Relaxed surfaces of KNbO3 (P-1)

Miller indices refer to the conventional cell with roughly a = 5.1 Å, b = 8.1 Å, c = 8.6 Å, alpha = 114.3°, beta = 93.5°, gamma = 94.7°. A slab's termination, or an adsorbate's site, needn't be the most stable one. Unless it was free, the lattice is the bulk crystal's, which may come from another functional.

A (01-1) slab (16 K, 16 Nb and 48 O atoms), relaxed in r2SCAN:
80
Lattice="9.1332 0 0 -1.3601 10.0556 0 0 0 29.6754" pbc="T T F"
K 4.367 8.8 7.893
O 2.489 4.593 8.207
O 1.833 9.431 8.33
K 0.584 2.882 8.67
K -0.163 7.771 8.835
O 5.043 1.295 9.398
O 4.383 6.519 9.371
O 7.255 3.211 9.768
Nb 2.983 5.208 9.777
O 6.45 8.384 9.764
Nb 3.529 0.138 9.91
O 2.177 1.458 10.137
O 1.622 6.518 10.152
O 4.309 3.841 10.626
Nb 5.887 2.524 10.668
O 3.591 8.864 10.703
Nb 5.233 7.572 10.817
O 1.699 3.982 10.908
O 0.956 8.961 11.045
K 9.085 0.014 11.451
K 8.451 4.849 11.574
O 6.729 1.116 11.672
O 6.164 6.155 11.673
O 4.078 1.219 11.921
Nb 2.536 2.581 11.856
O 3.547 6.29 11.915
Nb 1.898 7.528 11.904
O 6.158 3.564 12.481
O 5.467 8.627 12.556
Nb 4.867 4.944 12.727
Nb 4.118 10.002 12.739
O 1.247 1.871 12.875
O 0.677 6.697 12.913
O 3.41 3.693 13.2
O 2.727 8.682 13.25
K 8.062 2.092 14.12
K 7.478 7.163 14.163
O 5.64 0.642 14.376
O 5.086 5.606 14.367
K 2.59 0.192 14.807
K 1.812 4.996 14.868
O 7.895 4.545 15.3
O 7.089 9.637 15.308
K 4.697 8.08 15.512
K 5.473 3.096 15.556
O 0.315 6.561 16.426
O 0.992 1.494 16.475
O 3.155 3.316 16.8
O 2.364 8.546 16.763
Nb 8.668 0.243 16.948
Nb 8.057 5.241 16.936
O 6.708 6.616 17.119
O 7.377 1.624 17.195
Nb 1.866 2.606 17.819
O 0.324 3.969 17.755
Nb 1.144 7.715 17.771
O -0.505 8.953 17.76
O 6.806 4.072 18.004
O 6.011 9.088 18.002
K 5.084 0.338 18.101
K 4.45 5.174 18.225
O 2.086 6.282 18.63
O 2.703 1.205 18.767
Nb 6.942 7.671 18.858
O 0.092 1.346 19.05
Nb 7.648 2.663 19.008
O -0.549 6.379 18.972
O 2.225 3.729 19.539
O 1.42 8.725 19.523
Nb 0.873 5.049 19.765
O 6.28 1.976 19.907
O 5.725 6.858 19.912
Nb 0.059 10.035 19.899
O 8.492 3.893 20.277
O 7.792 8.724 20.305
K 3.205 7.471 20.84
K 3.818 2.306 21.005
O 1.209 5.812 21.345
O 1.913 0.595 21.469
K 7.808 6.443 21.783

A (010) slab (16 K, 16 Nb and 48 O atoms), relaxed in r2SCAN:
80
Lattice="8.6985 0 0 -0.6104 10.1288 0 0 0 30.2738" pbc="T T F"
K 6.279 0.609 7.644
K 5.933 5.678 7.646
O 6.648 3.322 8.143
O 6.342 8.361 8.146
O 4.968 1.703 9.678
O 4.657 6.769 9.709
O 7.756 1.332 9.829
Nb 6.573 2.868 9.874
O 7.455 6.386 9.857
Nb 6.273 7.914 9.879
K 1.633 2.427 10.009
K 1.336 7.472 10.021
O 2.566 4.984 10.541
O 2.259 10.051 10.516
O 8.12 3.876 10.733
O 7.815 8.941 10.724
O 5.517 4.309 10.841
O 5.22 9.371 10.839
Nb 4.331 0.644 11.217
Nb 4.028 5.697 11.246
Nb 7.78 0.385 11.613
Nb 7.499 5.442 11.654
O 6.315 1.8 11.995
O 6.023 6.863 12.03
O 3.722 2.179 12.184
O 3.416 7.233 12.227
O 0.488 1.129 12.417
O 0.213 6.178 12.458
K 1.118 8.828 12.896
K 1.443 3.61 12.962
O 4.067 4.711 13.048
O 3.762 9.786 13.019
Nb 5.268 3.22 13.067
Nb 4.979 8.312 13.062
O 6.867 4.348 13.168
O 6.567 9.438 13.172
O 5.266 2.598 14.735
O 4.892 7.723 14.747
K 2.701 6.229 14.827
K 7.881 0.928 15.094
K 7.237 5.946 15.18
K 3.719 0.645 15.447
O 1.153 4.276 15.539
O 0.917 9.28 15.527
O 8.251 2.526 17.105
O 7.94 7.565 17.102
O 2.353 2.163 17.226
Nb 1.152 3.654 17.207
Nb 0.831 8.691 17.212
K 4.977 3.264 17.312
O 2.047 7.217 17.255
K 4.691 8.175 17.378
O 6.207 0.696 17.815
O 5.932 5.745 17.857
O 2.394 9.77 18.047
O 2.697 4.695 18.09
O 0.397 0.011 18.244
O 0.105 5.074 18.279
Nb 7.62 1.432 18.62
Nb 7.339 6.489 18.66
Nb 2.391 1.177 19.028
Nb 2.089 6.23 19.057
O 0.902 2.565 19.433
O 0.589 7.631 19.435
O 6.998 2.998 19.54
O 6.692 8.062 19.55
O 3.854 1.89 19.733
O 3.551 6.952 19.757
K 4.787 4.447 20.265
K 4.473 9.531 20.252
O 7.664 0.488 20.416
Nb -0.153 4.006 20.4
O 7.362 5.542 20.445
Nb -0.464 9.089 20.394
O 1.763 0.105 20.565
O 1.452 5.171 20.596
O 8.471 3.552 22.131
O 8.166 8.642 22.128
K 0.487 1.196 22.627
K 0.141 6.265 22.63

A (010) slab (24 K, 24 Nb and 72 O atoms), relaxed in r2SCAN:
120
Lattice="8.6985 0 0 -0.6104 10.1288 0 0 0 37.6307" pbc="T T F"
K 6.209 0.565 7.655
K 5.903 5.628 7.655
O 6.606 3.263 8.145
O 6.301 8.328 8.145
O 4.938 1.664 9.719
O 4.633 6.728 9.719
O 7.735 1.28 9.83
O 7.43 6.345 9.83
Nb 6.558 2.813 9.878
Nb 6.253 7.878 9.878
K 1.632 2.362 10.02
K 1.327 7.428 10.018
O 2.559 4.933 10.562
O 2.254 9.997 10.563
O 8.111 3.831 10.714
O 7.806 8.895 10.715
O 5.515 4.264 10.854
O 5.21 9.329 10.854
Nb 4.328 0.59 11.259
Nb 4.023 5.654 11.259
Nb 7.792 0.338 11.625
Nb 7.487 5.402 11.624
O 6.328 1.758 12.016
O 6.023 6.823 12.016
O 3.73 2.108 12.265
O 3.426 7.173 12.265
O 0.509 1.089 12.401
O 0.204 6.153 12.401
K 1.416 3.64 12.926
K 1.112 8.703 12.926
Nb 5.302 3.187 13.082
O 4.078 4.653 13.055
Nb 4.996 8.252 13.082
O 3.772 9.717 13.054
O 6.888 4.328 13.174
O 6.582 9.393 13.174
O 5.295 2.578 14.759
O 4.99 7.642 14.759
K 3.341 0.889 15.11
K 7.715 0.944 15.143
K 3.04 5.95 15.113
K 7.409 6.01 15.141
O 1.031 4.306 15.487
O 0.726 9.371 15.487
O 2.317 2.238 17.135
O 2.012 7.303 17.135
O 8.174 2.591 17.153
Nb 1.082 3.703 17.165
O 7.87 7.656 17.152
Nb 0.777 8.767 17.165
K 5.049 3.256 17.346
K 4.743 8.322 17.344
O 2.703 4.789 17.888
O 2.398 9.853 17.889
O 6.235 0.736 17.972
O 5.931 5.799 17.971
O 0.43 0.089 18.255
O 0.125 5.152 18.255
Nb 7.667 1.482 18.723
Nb 7.363 6.546 18.723
Nb 2.42 1.233 18.908
Nb 2.115 6.297 18.908
O 0.959 2.627 19.376
O 0.653 7.69 19.376
O 3.851 1.979 19.659
O 7.079 2.99 19.742
O 3.547 7.043 19.659
O 6.774 8.055 19.741
K 4.733 4.523 20.285
K 4.429 9.585 20.286
O 1.913 0.123 20.479
O 7.77 0.476 20.496
Nb 0.001 4.076 20.465
O 1.608 5.188 20.478
O 7.465 5.541 20.496
Nb -0.303 9.141 20.466
O 0.053 3.473 22.144
O -0.253 8.537 22.144
K 2.373 1.769 22.489
K 6.743 1.829 22.517
K 2.068 6.834 22.488
K 6.441 6.89 22.521
O 4.793 0.137 22.872
O 4.487 5.201 22.872
O 2.895 3.451 24.457
Nb 4.481 4.592 24.549
O 2.59 8.515 24.456
Nb 4.175 9.656 24.549
O 5.705 3.126 24.576
O 5.4 8.19 24.576
K 8.366 4.139 24.705
K 8.06 9.205 24.704
O 0.879 1.626 25.23
O 0.575 6.689 25.23
O 6.357 0.606 25.366
O 6.052 5.67 25.365
O 3.759 0.956 25.614
O 3.454 6.021 25.615
Nb 2.296 2.377 26.006
Nb 1.991 7.441 26.006
Nb 5.759 2.125 26.372
Nb 5.454 7.189 26.372
O 4.268 3.515 26.777
O 3.962 8.579 26.777
O 1.671 3.948 26.917
O 1.366 9.013 26.916
O 7.223 2.846 27.068
O 6.918 7.911 27.068
K 8.455 0.351 27.612
K 8.15 5.417 27.61
O 2.353 1.434 27.801
Nb 3.224 4.966 27.753
O 2.047 6.499 27.801
Nb 2.919 10.03 27.753
O 5.149 1.05 27.911
O 4.844 6.115 27.911
O 3.177 4.516 29.486
O 2.871 9.58 29.486
K 3.88 2.15 29.976
K 3.574 7.214 29.976

A (001) slab (16 K, 16 Nb and 48 O atoms), relaxed in r2SCAN:
80
Lattice="8.1394 0 0 0.8738 10.1095 0 0 0 31.3146" pbc="T T F"
K 1.359 9.884 7.801
K 5.408 2.948 8.961
O 4.423 0.515 9.121
O 4.766 5.596 9.088
K 5.939 7.875 9.1
O 2.668 3.635 9.375
O 3.112 8.729 9.359
O 1.511 1.213 9.531
O 1.879 6.314 9.53
O 7.815 3.5 9.84
O 8.363 8.71 9.791
Nb 3.067 0.118 10.217
Nb 3.395 5.195 10.152
Nb 1.174 2.835 10.504
Nb 1.625 7.883 10.559
O 4.541 4.053 11.401
O 5.035 9.044 11.407
O 3.086 1.602 11.644
O 3.43 6.684 11.63
O 1.888 4.303 11.779
O 2.408 9.336 11.805
K 6.393 0.334 11.876
K 6.842 5.263 11.879
O 0.424 1.88 12.056
O 0.783 6.984 12.065
Nb 3.78 3.077 12.881
Nb 4.203 8.093 12.909
Nb 1.5 0.714 13.233
Nb 1.892 5.774 13.221
O 5.267 2.384 13.596
O 5.666 7.327 13.59
O 3.405 4.633 13.946
O 3.908 9.667 13.958
O 2.347 2.184 14.114
O 2.741 7.245 14.108
O 0.528 5.23 14.236
O 0.14 0.169 14.251
K 7.928 7.893 14.943
K 7.527 2.8 14.963
K 5.04 5.809 15.64
K 4.489 0.917 15.675
K 2.002 3.926 16.351
K 2.474 8.943 16.371
O 0.861 1.497 17.079
O 1.249 6.557 17.064
O 7.182 4.542 17.2
O 7.662 9.591 17.207
O 6.124 2.093 17.369
O 6.495 7.168 17.356
O 4.262 4.343 17.719
O 4.737 9.509 17.725
Nb 7.637 0.952 18.093
Nb 8.028 6.012 18.082
Nb 5.748 3.649 18.433
Nb 6.199 8.743 18.406
O 0.965 4.846 19.259
O 1.48 9.852 19.25
K 2.686 1.463 19.436
K 3.135 6.393 19.439
O 7.641 2.424 19.536
O 7.994 7.5 19.51
O 6.099 0.042 19.684
O 6.443 5.124 19.671
O 4.987 2.674 19.914
O 5.367 7.792 19.907
Nb 8.355 3.891 20.81
Nb 8.778 8.952 20.755
Nb 6.461 6.609 21.098
Nb 6.134 1.532 21.162
O 1.714 3.227 21.475
O 2.04 8.126 21.524
O 7.65 0.412 21.785
O 8.018 5.513 21.784
O 6.861 3.091 21.94
O 7.29 8.107 21.955
O 4.763 1.131 22.226
O 5.105 6.212 22.194
K 4.464 8.961 22.215
K 4.12 3.779 22.353
K 0.905 6.952 23.513

A (2-11) slab (20 K, 20 Nb and 60 O atoms), relaxed in r2SCAN with the first 39 atoms held:
100
Lattice="9.1332 0 0 1.7108 14.8802 0 0 0 28.1579" pbc="T T F"
Nb 3.591 12.992 11.856
O 8.191 10.817 11.968
Nb 0.771 6.466 12.058
K 7.423 0.37 12.207
O 0.36 2.821 12.405
O 3.829 8.948 12.549
O 6.72 3.378 12.696
O 5.345 11.508 12.744
O 2.046 5.087 12.856
K 6.943 8.376 12.887
O 2.707 11.664 12.917
O 8.541 5.243 13.029
O 7.166 13.373 13.077
O 0.924 7.803 13.224
O 4.393 13.93 13.369
K 4.752 1.502 13.567
Nb 3.981 10.286 13.716
O 5.694 5.935 13.805
Nb 1.162 3.759 13.918
K 9.484 11.698 14.079
Nb 6.962 4.757 14.24
O 2.429 2.581 14.353
Nb 5.853 13.11 14.442
K 3.372 7.014 14.591
O 5.442 9.466 14.789
O 7.2 0.713 14.934
O 8.716 3.273 15.128
O 2.669 10.023 15.081
O 7.128 11.732 15.241
K 1.181 0.14 15.271
O 6.078 3.429 15.302
O 4.49 11.887 15.414
O 1.404 5.137 15.462
O 6.006 14.448 15.609
O 7.764 5.694 15.753
K 9.834 8.146 15.951
Nb 7.353 2.05 16.1
O 1.643 12.579 16.19
Nb 6.244 10.404 16.302
K 6.934 9.559 7.559
O 4.552 10.582 7.804
O 2.87 6.669 7.993
O 5.988 0.258 8.199
O 9.156 6.006 8.211
O 5.28 13.468 8.228
K 5.473 2.909 8.673
O 6.591 7.361 8.763
Nb 1.852 5.682 9.036
Nb 4.759 11.813 9.078
K 10.034 14.411 9.084
O 2.757 4.127 9.223
Nb 6.54 14.484 9.396
Nb 7.798 6.27 9.515
K 4.194 8.332 9.47
O 6.247 10.986 9.955
O 4.3 1.111 10.238
O 7.922 2.175 10.231
O 6.751 4.833 10.196
O 3.221 11.713 10.158
K 1.817 1.883 10.445
O 7.835 13.394 10.427
O 9.35 4.89 10.538
O 2.114 6.798 10.667
O 5.236 13.267 10.793
O 8.444 7.35 10.954
Nb 8.058 3.593 11.324
K 1.455 9.799 11.279
O 2.376 14.209 11.334
K 4.384 4.932 11.594
Nb 6.933 12.034 11.584
Nb 2.905 11.394 16.646
O 7.471 9.17 16.744
K 3.707 3.19 16.757
Nb 9.204 4.919 16.872
O 8.833 1.21 17.194
K 8.213 13.687 17.159
O 4.596 10.085 17.319
O 6.031 1.702 17.478
O 7.871 3.669 17.598
O 1.988 10.012 17.711
K 6.296 6.555 17.782
O 9.317 6.356 17.927
O 3.812 7.385 17.914
O 1.339 3.712 17.98
O 6.646 11.573 18.009
O 3.655 12.394 18.171
Nb 0.288 2.269 18.691
Nb 3.292 8.903 18.744
O 5.29 4.314 18.933
Nb 6.205 2.772 19.147
K 8.91 9.238 19.083
Nb 5.109 11.57 19.115
O 1.5 1.326 19.544
K 2.61 5.626 19.489
O 2.1 8.275 19.919
O 4.571 9.885 19.896
O 8.022 2.568 19.953
O 5.216 1.821 20.249
O 5.513 12.639 20.45
K 3.349 0.231 20.941

A (11-2) slab (16 K, 16 Nb and 48 O atoms), relaxed in r2SCAN with the first 34 atoms held:
80
Lattice="9.8354 0 0 -1.4147 9.854 0 0 0 28.1037" pbc="T T F"
O 2.694 0.466 11.853
O 5.963 8.166 11.918
K 5.588 0.295 12.129
Nb 7.144 4.241 12.129
Nb 0.488 5.55 12.139
O -1.109 8.86 12.073
K 9.597 1.589 12.38
K 3.971 6.516 12.38
K 3.769 2.884 12.631
Nb 7.455 7.483 12.621
Nb 0.799 8.792 12.631
O 9.052 4.173 12.686
O 1.98 4.867 12.842
O 6.664 2.713 12.907
O 6.721 5.666 13.33
O -0.203 6.838 13.573
O 2.505 8.298 13.636
O 7.424 7.993 14.468
O 0.296 9.453 14.531
O 4.623 0.771 14.774
O 4.68 3.725 15.197
O 9.364 1.57 15.262
O 2.291 2.265 15.417
K 7.574 3.553 15.473
Nb -0.705 7.499 15.473
Nb 2.474 8.808 15.483
K 1.747 4.848 15.724
K 5.957 9.775 15.724
Nb 1.02 0.888 15.965
Nb 4.199 2.197 15.975
K 5.755 6.142 15.975
O 1.203 7.431 16.03
O 3.965 8.125 16.186
O 8.65 5.971 16.251
O 3.757 1.174 7.468
O 6.145 3.205 8.002
O 8.928 4.178 7.969
O 7.17 0.968 8.264
K 1.965 3.358 8.403
Nb 5.124 1.316 8.596
O -0.512 7.168 8.559
Nb 8.199 2.522 8.713
O 3.879 5.227 8.656
O 6.776 5.764 8.934
K 2.262 7.187 8.967
O -0.1 1.688 9.133
K 6.14 8.387 9.122
Nb 8.688 5.669 9.243
K 0.396 9.758 9.216
Nb 5.348 4.412 9.258
O 3.637 9.584 9.529
O 4.478 2.617 9.862
O 7.7 3.373 10.317
O 0.492 5.036 10.266
O 5.479 4.735 11.164
O 8.191 6.201 11.198
O 1.246 7.369 11.44
O -1.153 8.923 16.664
O 3.152 0.237 16.906
O 5.865 1.703 16.94
O 1.016 1.401 17.838
O 3.643 3.065 17.787
O 6.865 3.82 18.242
O 6.292 6.707 18.575
Nb 5.995 2.025 18.846
Nb 2.656 0.768 18.86
K -0.303 6.534 18.887
O 1.608 4.749 18.971
K 3.789 7.904 18.982
K 7.667 9.104 19.137
O 4.567 0.673 19.17
O 7.464 1.21 19.447
Nb 3.145 3.916 19.391
Nb 6.219 5.122 19.507
O 0.606 9.123 19.545
K 9.378 3.079 19.701
O 4.173 5.469 19.839
O 2.415 2.259 20.134
O 5.198 3.232 20.101
O 7.586 5.263 20.636

A (201) slab (20 K, 20 Nb and 60 O atoms), relaxed in r2SCAN with the first 39 atoms held:
100
Lattice="8.1394 0 0 1.3893 17.1304 0 0 0 27.4933" pbc="T T F"
Nb 1.042 3.308 11.743
Nb 7.884 11.494 11.786
O 5.65 7.657 12.087
O 3.18 16.036 12.111
K 6.13 15.029 12.384
O 8.397 16.456 12.429
O 1.077 1.397 12.546
O 8.533 7.144 12.528
O 4.507 10.243 12.525
O 3.711 0.933 12.644
O 7.824 4.032 12.641
K 4.109 5.588 12.584
O 7.141 9.779 12.623
O 1.21 11.851 12.74
K 3.478 13.277 12.785
O 2.568 3.519 13.082
O 6.427 12.271 13.058
Nb 7.175 7.868 13.426
Nb 1.723 16.812 13.383
K 2.312 9.374 13.747
Nb 2.901 1.937 14.11
Nb 5.588 10.881 14.068
O 6.337 6.478 14.436
O 2.056 15.23 14.412
K 1.147 5.472 14.708
O 7.663 0.685 14.849
O 3.415 6.898 14.753
O 2.158 0.222 14.948
O 5.623 8.97 14.87
K 8.655 13.161 14.909
O 4.939 14.717 14.852
O 8.257 8.506 14.968
O 4.231 11.604 14.965
O 4.366 2.293 15.064
K 6.634 3.719 15.109
O 1.444 2.713 15.382
O 7.114 11.091 15.406
Nb 4.88 7.255 15.707
Nb 3.582 15.441 15.75
O 7.91 1.355 7.59
K 4.533 7.699 7.779
O 7.038 11.28 7.902
O 2.263 2.991 8.026
O 0.927 9.1 7.981
K 4.69 15.604 8.104
O 6.989 14.244 8.177
O 3.175 5.756 8.511
Nb 0.945 1.802 8.799
Nb 7.743 9.803 8.928
K 2.879 11.19 9.104
Nb 6.459 12.787 9.054
O 4.686 13.084 9.208
Nb 3.113 4.181 9.371
O 1.427 0.064 9.459
O 6.644 8.379 9.493
K 8.484 15.871 9.709
O 3.895 8.954 10.033
O 4.755 4.069 10.12
K 1.728 7.44 10.121
O 8.066 2.723 10.162
O 5.5 16.674 10.327
O 8.838 10.416 10.385
O 6.224 10.848 10.352
O 2.531 2.215 10.492
K 6.924 5.595 10.489
O 1.826 4.807 10.73
O 7.594 13.078 10.66
Nb 2.676 0.299 11.118
Nb 5.321 9.263 11.083
K 5.808 1.881 11.392
K 6.994 16.874 16.225
Nb 0.559 1.336 16.408
Nb 7.448 9.502 16.468
O 5.243 5.639 16.752
O 2.795 13.985 16.792
O 2.103 16.585 16.992
O 6.578 7.857 17.103
O 7.247 2.078 17.169
O 3.941 8.212 17.17
K 5.973 13.077 17.332
O 4.703 16.069 17.295
O 8.925 9.77 17.398
O 8.02 14.735 17.366
K 2.786 11.354 17.828
K 4.336 2.83 17.915
O 6.072 10.313 17.864
O 1.806 1.61 18.02
O 8.169 5.665 18.238
Nb 1.506 14.626 18.172
Nb 6.393 5.938 18.371
Nb 5.08 8.879 18.581
Nb 3.724 17.005 18.675
K 1.687 7.785 18.818
O 1.413 13.119 19.066
O 5.866 4.471 19.244
K 8.135 3.172 19.426
O 2.43 15.853 19.48
O 5.834 7.4 19.564
O 3.791 9.556 19.576
O 3.577 0.381 19.793

A (101) slab (12 K, 12 Nb and 36 O atoms), relaxed in r2SCAN with the first 24 atoms held:
60
Lattice="8.1394 0 0 -3.1566 9.8362 0 0 0 29.0227" pbc="T T F"
Nb 1.042 1.765 12.103
O 0.555 9.081 12.417
O -2.079 9.555 12.431
Nb 5.317 7.69 12.84
O -0.315 2.256 13.147
O 2.568 1.654 13.453
K 4.109 3.782 13.459
O 5.65 5.91 13.465
O 0.394 5.308 13.772
Nb -0.255 9.71 14.079
O -0.999 7.845 14.488
O 4.507 8.319 14.502
Nb -0.964 5.798 14.815
O 1.21 9.831 15.091
O 1.444 0.327 15.498
K 6.634 1.37 15.471
K 1.147 3.167 15.496
O 6.337 4.209 15.469
K 2.312 7.186 15.483
O 3.415 4.542 15.876
Nb -2.551 8.574 16.151
O 0.118 6.054 16.465
O 5.623 6.528 16.479
Nb 4.88 4.663 16.888
O 7.774 0.952 7.692
O 2.139 2.479 8.476
Nb 0.878 1.063 8.896
K 3.851 7.563 8.961
O -1.892 9.05 9.218
O 3.024 5.106 9.566
O 0.932 8.368 9.835
Nb 3.01 3.377 9.996
O -0.098 1.637 10.467
O 2.528 1.03 10.645
O 4.671 3.077 10.665
Nb -0.536 8.868 10.701
K 5.609 0.615 10.984
K -1.252 4.412 11.195
O -1.373 7.27 11.43
O 1.788 3.505 11.535
K 1.586 6.364 11.535
O 3.869 7.598 11.826
O 4.22 9.142 17.169
K 4.113 0.322 17.616
O 5.201 2.829 17.612
O -1.1 8.468 17.612
Nb -0.709 6.659 18.119
O 6.548 4.921 18.458
O 3.9 5.274 18.523
O -0.053 2.541 19.113
O 0.737 6.816 19.159
Nb 6.297 2.722 19.259
K -2.809 9.747 19.42
O 5.802 1.046 19.753
K 1.653 4.476 19.759
O -2.101 7.119 19.778
Nb 4.988 5.612 20.058
K 2.279 8.264 20.602
O 5.65 3.886 20.697
O 3.687 6.118 21.175

A (101) slab (20 K, 20 Nb and 60 O atoms), relaxed in r2SCAN with the first 24 atoms held:
100
Lattice="8.1394 0 0 -3.1566 9.8362 0 0 0 37.1189" pbc="T T F"
Nb -2.551 8.574 16.151
O 0.118 6.054 16.465
O 5.623 6.528 16.479
Nb 4.88 4.663 16.888
O 4.231 9.065 17.195
K 3.672 0.755 17.507
O 5.213 2.883 17.513
O -1.025 8.463 17.501
O -0.043 2.28 17.82
Nb -0.692 6.682 18.127
O -1.436 4.818 18.536
O 4.07 5.292 18.55
Nb 6.739 2.771 18.863
O 0.773 6.803 19.139
K 0.71 0.14 19.544
O 5.9 1.182 19.517
K 1.875 4.159 19.531
O -2.149 7.136 19.546
K 3.041 8.179 19.519
O 2.978 1.515 19.924
Nb 5.151 5.547 20.199
O -0.319 3.027 20.513
O 5.186 3.5 20.527
Nb 4.443 1.636 20.936
O 7.833 0.918 7.794
O 2.201 2.502 8.535
K 3.857 7.66 8.929
Nb 0.959 1.08 8.973
O -1.731 9.082 9.273
O 3.079 5.156 9.592
O 1.098 8.457 9.92
Nb 3.081 3.43 10.033
O 0.008 1.645 10.545
O 2.642 1.071 10.74
O 4.753 3.132 10.676
Nb -0.388 8.946 10.754
K 5.744 0.676 11.082
K -1.136 4.454 11.256
O -1.251 7.356 11.468
O 1.875 3.544 11.578
K 1.71 6.398 11.615
O 3.967 7.747 11.708
Nb 1.132 1.814 12.214
O 0.634 9.13 12.555
O -2.041 9.639 12.568
Nb 5.384 7.768 12.766
O -0.268 2.323 13.203
K 4.277 3.723 13.394
O 5.674 5.947 13.424
O 2.61 1.733 13.574
O 0.397 5.348 13.792
Nb -0.207 9.736 14.131
O 4.551 8.292 14.502
O -0.954 7.863 14.559
Nb -0.995 5.833 14.778
O 4.382 0.004 15.203
K 6.671 1.317 15.387
K 2.276 7.214 15.351
K 1.14 3.222 15.47
O 6.313 4.228 15.485
O 1.433 0.342 15.562
O 3.421 4.538 15.883
O 3.835 6.083 21.287
K -0.107 7.746 21.388
O -1.429 5.451 21.569
O 1.676 9.699 21.639
O 4.62 9.219 22.033
Nb -1.125 3.672 22.148
O 6.205 1.848 22.638
O 3.562 2.258 22.573
Nb 3.188 9.691 22.974
O 0.29 3.741 23.237
K 2.447 5.23 23.353
O 5.437 4.165 23.54
K 5.336 6.907 23.522
K 1.516 0.997 23.651
O 2.463 8.023 23.698
O -0.454 8.176 23.961
Nb 4.593 2.631 24.205
O 4.621 0.512 24.604
O 7.316 0.239 24.673
Nb 0.995 8.416 24.972
O 3.192 3.217 25.166
O 5.981 2.556 25.706
K 0.323 3.895 25.824
O 1.302 6.584 25.757
Nb 6.417 0.789 26.319
O 2.529 8.808 26.615
O -0.149 8.974 26.598
O -0.273 1.059 27.341
O 4.043 6.382 27.367
K 4.363 3.755 27.505
Nb 2.253 6.513 27.461
K -2.51 8.433 27.728
O 4.984 1.148 27.867
O 1.789 4.832 27.979
Nb 0.839 9.406 28.142
O 1.544 7.724 28.829
K 1.311 2.28 28.988
O 2.655 0.055 29.226

A (010) slab (8 K, 8 Nb and 24 O atoms), relaxed in r2SCAN with the first 16 atoms held:
40
Lattice="5.0736 0 0 0.5232 8.6827 0 0 0 30.2738" pbc="T T F"
O 4.032 0.551 12.32
O 3.216 3.831 12.367
K 1.546 1.582 12.922
O 0.697 4.361 13.125
Nb 2.229 5.511 13.107
O 1.209 7.175 13.134
O 2.838 5.514 14.784
K 4.373 3.411 15.137
K 4.634 7.752 15.137
O 0.834 1.308 15.49
O 2.975 2.461 17.149
O 2.986 8.33 17.14
Nb 1.442 1.311 17.167
K 2.126 5.239 17.352
O 0.455 2.991 17.906
O 4.713 6.27 17.954
K 4.897 6.067 7.662
O 2.228 6.636 8.128
O 3.718 4.936 9.77
O 4.274 7.712 9.781
Nb 2.674 6.63 9.862
K 2.835 1.74 10.018
O 1.752 8.271 10.637
O 0.331 2.809 10.655
O 1.165 5.713 10.879
Nb 4.758 4.316 11.335
Nb 5.225 7.766 11.57
O 3.725 6.397 12.013
O 5.02 0.424 18.26
Nb 4.044 7.739 18.704
Nb 3.987 2.506 18.939
O 2.507 1.109 19.395
O 3.34 4.013 19.618
O 2.443 7.233 19.637
K 0.837 5.081 20.256
Nb 0.998 0.192 20.411
O 5.027 1.886 20.504
O 4.995 7.792 20.493
O 1.444 0.186 22.146
K 3.848 0.755 22.612

A (110) slab (12 K, 12 Nb and 36 O atoms), relaxed in r2SCAN:
60
Lattice="8.6985 0 0 3.0573 9.474 0 0 0 28.2708" pbc="T T F"
O 3.959 5.442 7.548
O 5.064 8.359 8.349
O 2.052 1.885 8.393
Nb 3.862 6.822 8.632
O 10.843 7.299 8.861
Nb 2.141 0.456 9.429
K 3.982 3.464 9.399
K 8.76 3.317 9.48
K 9.742 9.372 9.937
O 3.846 0.765 10.235
O 7.231 5.3 10.32
O 4.451 6.074 10.303
O 0.556 0.74 10.421
K 9.885 6.274 11.035
Nb 6.179 6.454 11.213
O 1.7 3.78 11.543
O 7.734 7.748 11.524
O 5.275 8.475 11.453
Nb 4.141 0.034 12.147
O 5.664 0.933 12.273
O 11.062 8.318 12.294
Nb 3.753 9.423 12.375
O 2.696 1.291 12.841
O 5.956 5.72 12.822
O 8.795 1.688 12.911
Nb 1.643 2.989 13.143
K 6.375 3.183 13.541
O 7.083 8.78 14.015
O 3.165 3.815 14.068
K 3.739 6.382 14.135
K 8.088 6.382 14.135
O 4.313 8.949 14.203
O 9.093 3.984 14.255
K 6.744 0.107 14.73
Nb 2.777 0.301 15.128
O 4.324 1.601 15.36
O 1.725 1.998 15.429
O 10.22 7.044 15.448
Nb 3.724 3.341 15.896
O 7.455 2.356 15.998
O 5.115 4.446 15.977
Nb 8.978 3.256 16.124
O 8.442 5.016 16.747
O 5.778 8.983 16.728
O 2.203 4.289 16.817
Nb 9.997 6.31 17.058
K 6.291 6.49 17.236
O 3.864 2.55 17.85
O 9.273 2.525 18.036
O 3.027 6.69 17.968
O 8.945 7.464 17.951
K 6.434 3.392 18.334
Nb 2.279 2.834 18.842
K 7.416 9.447 18.791
K 3.496 9.3 18.871
O 5.333 5.464 19.41
Nb 3.615 5.941 19.639
O 2.369 1.405 19.878
O 2.413 4.405 19.921
O 3.519 7.322 20.723
